Relaxed structures from a DFT study of CH2OH adsorbed on Pt(111)

They can include metastable forms and reference structures, such as a clean host or a free molecule. Learned potentials proposed many of the starting structures, and made any amorphous part.

A slab (CH3OPt76), relaxed in rev-vdW-DF2 with the first 38 atoms held:
81
Lattice="12.1874 0 0 -6.0937 10.5546 0 0 0 22.5" pbc="T T F"
Pt 0 0 6
Pt 4.811 0.555 6
Pt 9.622 1.111 6
Pt 2.245 1.667 6
Pt 7.056 2.222 6
Pt -0.321 2.777 6
Pt 4.49 3.333 6
Pt 9.301 3.889 6
Pt 1.924 4.444 6
Pt 6.735 5 6
Pt -0.641 5.555 6
Pt 4.169 6.111 6
Pt -3.207 6.666 6
Pt 1.604 7.222 6
Pt 6.414 7.777 6
Pt -0.962 8.333 6
Pt 3.849 8.888 6
Pt -3.528 9.444 6
Pt 1.283 9.999 6
Pt 3.207 0.37 8.283
Pt 8.018 0.926 8.283
Pt 0.641 1.481 8.283
Pt 5.452 2.037 8.283
Pt 10.263 2.592 8.283
Pt 2.886 3.148 8.283
Pt 7.697 3.703 8.283
Pt 0.321 4.259 8.283
Pt 5.132 4.814 8.283
Pt -2.245 5.37 8.283
Pt 2.566 5.925 8.283
Pt 7.377 6.481 8.283
Pt 0 7.036 8.283
Pt 4.811 7.592 8.283
Pt -2.566 8.147 8.283
Pt 2.245 8.703 8.283
Pt -5.132 9.258 8.283
Pt -0.321 9.814 8.283
Pt 4.49 10.369 8.283
Pt 6.413 0.74 10.539
Pt 11.235 1.293 10.543
Pt 8.666 2.404 10.54
Pt 6.095 3.514 10.537
Pt -1.27 4.065 10.539
Pt 3.532 4.628 10.542
Pt 8.346 5.181 10.54
Pt 0.97 5.732 10.538
Pt 5.78 6.296 10.542
Pt -1.597 6.846 10.541
Pt 3.213 7.406 10.541
Pt -4.162 7.963 10.536
Pt 0.645 8.514 10.542
Pt 5.465 9.075 10.538
Pt -1.92 9.627 10.543
Pt 2.893 10.183 10.541
Pt 1.62 0.201 10.574
Pt 3.836 1.849 10.572
Pt 1.301 2.946 10.573
Pt 0.012 0.002 12.832
Pt 4.831 0.564 12.832
Pt 9.638 1.12 12.834
Pt 7.073 2.231 12.831
Pt -0.306 2.786 12.838
Pt 4.513 3.35 12.828
Pt 9.316 3.898 12.832
Pt 1.938 4.458 12.834
Pt 6.753 5.009 12.833
Pt -0.625 5.561 12.833
Pt 4.185 6.12 12.835
Pt -3.193 6.671 12.835
Pt 1.618 7.231 12.833
Pt 6.43 7.786 12.834
Pt -0.948 8.339 12.835
Pt 3.863 8.895 12.833
Pt -3.516 9.439 12.833
Pt 1.302 10.005 12.833
Pt 2.263 1.678 13.037
C 2.344 1.624 15.129
H 1.362 1.209 15.406
H -2.856 10.483 15.416
H 2.48 2.661 15.456
O 3.413 0.877 15.591

A slab (CH3OPt76), relaxed in rev-vdW-DF2 with the first 38 atoms held:
81
Lattice="12.1874 0 0 -6.0937 10.5546 0 0 0 22.5" pbc="T T F"
Pt 0 0 6
Pt 4.811 0.555 6
Pt 9.622 1.111 6
Pt 2.245 1.667 6
Pt 7.056 2.222 6
Pt -0.321 2.777 6
Pt 4.49 3.333 6
Pt 9.301 3.889 6
Pt 1.924 4.444 6
Pt 6.735 5 6
Pt -0.641 5.555 6
Pt 4.169 6.111 6
Pt -3.207 6.666 6
Pt 1.604 7.222 6
Pt 6.414 7.777 6
Pt -0.962 8.333 6
Pt 3.849 8.888 6
Pt -3.528 9.444 6
Pt 1.283 9.999 6
Pt 3.207 0.37 8.283
Pt 8.018 0.926 8.283
Pt 0.641 1.481 8.283
Pt 5.452 2.037 8.283
Pt 10.263 2.592 8.283
Pt 2.886 3.148 8.283
Pt 7.697 3.703 8.283
Pt 0.321 4.259 8.283
Pt 5.132 4.814 8.283
Pt -2.245 5.37 8.283
Pt 2.566 5.925 8.283
Pt 7.377 6.481 8.283
Pt 0 7.036 8.283
Pt 4.811 7.592 8.283
Pt -2.566 8.147 8.283
Pt 2.245 8.703 8.283
Pt -5.132 9.258 8.283
Pt -0.321 9.814 8.283
Pt 4.49 10.369 8.283
Pt 1.608 0.184 10.541
Pt 11.225 1.293 10.541
Pt 3.859 1.846 10.538
Pt 8.665 2.406 10.542
Pt 1.289 2.962 10.539
Pt 6.099 3.512 10.536
Pt -1.276 4.076 10.541
Pt 3.534 4.627 10.541
Pt 8.344 5.186 10.54
Pt 0.968 5.745 10.539
Pt 5.777 6.295 10.541
Pt -1.593 6.856 10.54
Pt 3.21 7.407 10.541
Pt -4.165 7.963 10.541
Pt 5.451 9.076 10.538
Pt -1.917 9.627 10.543
Pt 6.43 0.726 10.574
Pt 0.655 8.534 10.572
Pt 2.871 10.181 10.574
Pt 0.013 0.007 12.835
Pt 4.816 0.57 12.833
Pt 9.637 1.126 12.831
Pt 2.253 1.679 12.833
Pt 7.064 2.243 12.83
Pt -0.305 2.791 12.833
Pt 4.502 3.343 12.832
Pt 9.315 3.902 12.833
Pt 1.937 4.452 12.834
Pt 6.747 5.012 12.832
Pt -0.628 5.568 12.834
Pt 4.181 6.12 12.834
Pt -3.195 6.678 12.832
Pt 1.619 7.226 12.832
Pt 6.432 7.786 12.835
Pt -0.948 8.341 12.836
Pt 3.874 8.887 12.833
Pt -3.514 9.456 12.835
Pt 1.294 10.015 13.035
C 1.382 10.059 15.125
H 1.241 9.004 15.406
H 3.298 9.971 15.406
H 6.651 0.149 15.453
O 8.663 0.047 15.583

A slab (CH3OPt76), relaxed in rev-vdW-DF2 with the first 38 atoms held:
81
Lattice="12.1874 0 0 -6.0937 10.5546 0 0 0 22.5" pbc="T T F"
Pt 0 0 6
Pt 4.811 0.555 6
Pt 9.622 1.111 6
Pt 2.245 1.667 6
Pt 7.056 2.222 6
Pt -0.321 2.777 6
Pt 4.49 3.333 6
Pt 9.301 3.889 6
Pt 1.924 4.444 6
Pt 6.735 5 6
Pt -0.641 5.555 6
Pt 4.169 6.111 6
Pt -3.207 6.666 6
Pt 1.604 7.222 6
Pt 6.414 7.777 6
Pt -0.962 8.333 6
Pt 3.849 8.888 6
Pt -3.528 9.444 6
Pt 1.283 9.999 6
Pt 3.207 0.37 8.283
Pt 8.018 0.926 8.283
Pt 0.641 1.481 8.283
Pt 5.452 2.037 8.283
Pt 10.263 2.592 8.283
Pt 2.886 3.148 8.283
Pt 7.697 3.703 8.283
Pt 0.321 4.259 8.283
Pt 5.132 4.814 8.283
Pt -2.245 5.37 8.283
Pt 2.566 5.925 8.283
Pt 7.377 6.481 8.283
Pt 0 7.036 8.283
Pt 4.811 7.592 8.283
Pt -2.566 8.147 8.283
Pt 2.245 8.703 8.283
Pt -5.132 9.258 8.283
Pt -0.321 9.814 8.283
Pt 4.49 10.369 8.283
Pt 6.409 0.735 10.539
Pt 11.231 1.289 10.537
Pt 3.849 1.847 10.543
Pt 8.66 2.404 10.54
Pt 1.285 2.952 10.538
Pt 6.095 3.516 10.542
Pt -1.282 4.068 10.542
Pt 3.53 4.625 10.541
Pt 8.34 5.186 10.539
Pt 0.962 5.735 10.541
Pt 5.781 6.296 10.54
Pt -1.603 6.849 10.541
Pt 3.208 7.402 10.541
Pt 0.637 8.516 10.538
Pt 5.456 9.068 10.542
Pt 2.885 10.181 10.54
Pt 1.617 0.168 10.574
Pt -4.157 7.978 10.572
Pt -1.94 9.625 10.574
Pt -0.004 0.01 12.83
Pt 4.817 0.56 12.835
Pt 9.622 1.117 12.832
Pt 2.248 1.679 12.833
Pt 7.061 2.225 12.833
Pt -0.316 2.781 12.832
Pt 4.496 3.336 12.835
Pt 9.305 3.888 12.836
Pt 1.928 4.45 12.832
Pt 6.741 5.003 12.836
Pt -0.637 5.558 12.835
Pt 4.171 6.113 12.832
Pt -3.197 6.655 12.832
Pt 1.611 7.224 12.833
Pt 6.416 7.779 12.831
Pt -0.952 8.331 12.832
Pt 3.851 8.893 12.831
Pt 1.286 10.002 12.832
Pt -3.528 9.451 13.034
C -3.572 9.387 15.127
H -4.016 7.523 15.419
H -2.516 9.231 15.397
H -3.959 10.359 15.454
O -4.419 8.399 15.596
